Relaxed surfaces of HfAsMnO8 (P21/m)

Miller indices refer to the conventional cell with roughly a = 5.5 Å, b = 6.8 Å, c = 10.3 Å, beta = 92.2°. A slab's termination, or an adsorbate's site, needn't be the most stable one. Unless it was free, the lattice is the bulk crystal's, which may come from another functional.

A (001) slab (4 As, 4 Hf, 4 Mn and 32 O atoms), relaxed in r2SCAN+rVV10:
44
Lattice="5.4848 0 0 0 6.7934 0 0 0 34.5048" pbc="T T F"
O 1.341 3.822 7.539
O 1.341 6.368 7.539
Mn 1.157 5.095 8.417
O 5.144 5.095 9.076
O 2.257 5.095 9.618
O 3.9 0.34 10.728
O 3.9 3.056 10.728
Hf 3.997 5.095 10.86
As 3.661 1.698 11.664
O 0.244 5.095 11.851
O 2.102 1.698 12.295
O 2.875 5.095 12.541
O 4.729 1.698 12.963
As 1.309 5.095 13.154
Hf 0.969 1.698 13.967
O 1.063 3.738 14.088
O 1.063 6.452 14.088
O 2.647 1.698 15.286
O 5.258 1.698 15.712
Mn 3.799 1.698 16.437
O 1.045 3.818 17.182
O 1.045 6.372 17.182
O 3.665 0.421 17.323
O 3.665 2.975 17.323
Mn 0.911 5.095 18.068
O 4.937 5.095 18.793
O 2.063 5.095 19.219
O 3.646 0.341 20.417
O 3.646 3.056 20.417
Hf 3.74 5.095 20.538
As 3.401 1.698 21.351
O 5.465 5.095 21.542
O 1.835 1.698 21.964
O 2.608 5.095 22.21
O 4.466 1.698 22.654
As 1.049 5.095 22.841
Hf 0.712 1.698 23.644
O 0.81 3.737 23.776
O 0.81 6.453 23.776
O 2.452 1.698 24.886
O 5.051 1.698 25.428
Mn 3.552 1.698 26.088
O 3.369 0.425 26.965
O 3.369 2.971 26.965

A (001) slab (6 As, 6 Hf, 6 Mn and 48 O atoms), relaxed in r2SCAN+rVV10 with the first 28 atoms held:
66
Lattice="5.4848 0 0 0 6.7934 0 0 0 44.1802" pbc="T T F"
Mn 3.798 1.698 16.444
O 1.046 3.818 17.175
O 1.046 6.372 17.175
O 3.664 0.421 17.329
O 3.664 2.975 17.329
Mn 0.911 5.095 18.061
O 4.937 5.095 18.786
O 2.062 5.095 19.213
O 3.643 0.341 20.415
O 3.643 3.055 20.415
Hf 3.741 5.095 20.531
As 3.402 1.698 21.35
O 5.47 5.095 21.528
O 1.84 1.698 21.974
O 2.611 5.095 22.206
O 4.466 1.698 22.652
As 1.05 5.095 22.83
Hf 0.711 1.698 23.649
O 0.808 3.738 23.765
O 0.808 6.452 23.765
O 2.389 1.698 24.967
O 4.999 1.698 25.394
Mn 3.54 1.698 26.119
O 0.788 3.818 26.851
O 0.788 6.372 26.851
O 3.405 0.421 27.005
O 3.405 2.975 27.005
Mn 0.653 5.095 27.737
O 1.342 3.822 7.546
O 1.342 6.368 7.546
Mn 1.158 5.095 8.424
O 5.143 5.095 9.081
O 2.256 5.095 9.626
O 3.901 0.341 10.734
O 3.901 3.056 10.734
Hf 3.999 5.095 10.866
As 3.661 1.698 11.669
O 0.244 5.095 11.857
O 2.102 1.698 12.3
O 2.876 5.095 12.545
O 4.73 1.698 12.968
As 1.309 5.095 13.16
Hf 0.969 1.698 13.973
O 1.064 3.738 14.093
O 1.064 6.452 14.093
O 2.647 1.698 15.292
O 5.257 1.698 15.717
O 4.679 5.095 28.463
O 1.805 5.095 28.888
O 3.387 0.341 30.087
O 3.387 3.056 30.087
Hf 3.482 5.095 30.208
As 3.142 1.698 31.021
O 5.207 5.095 31.212
O 1.576 1.698 31.635
O 2.349 5.095 31.88
O 4.207 1.698 32.323
As 0.79 5.095 32.511
Hf 0.453 1.698 33.315
O 0.551 3.737 33.447
O 0.551 6.453 33.447
O 2.195 1.698 34.554
O 4.793 1.698 35.099
Mn 3.293 1.698 35.757
O 3.109 0.425 36.634
O 3.109 2.971 36.634
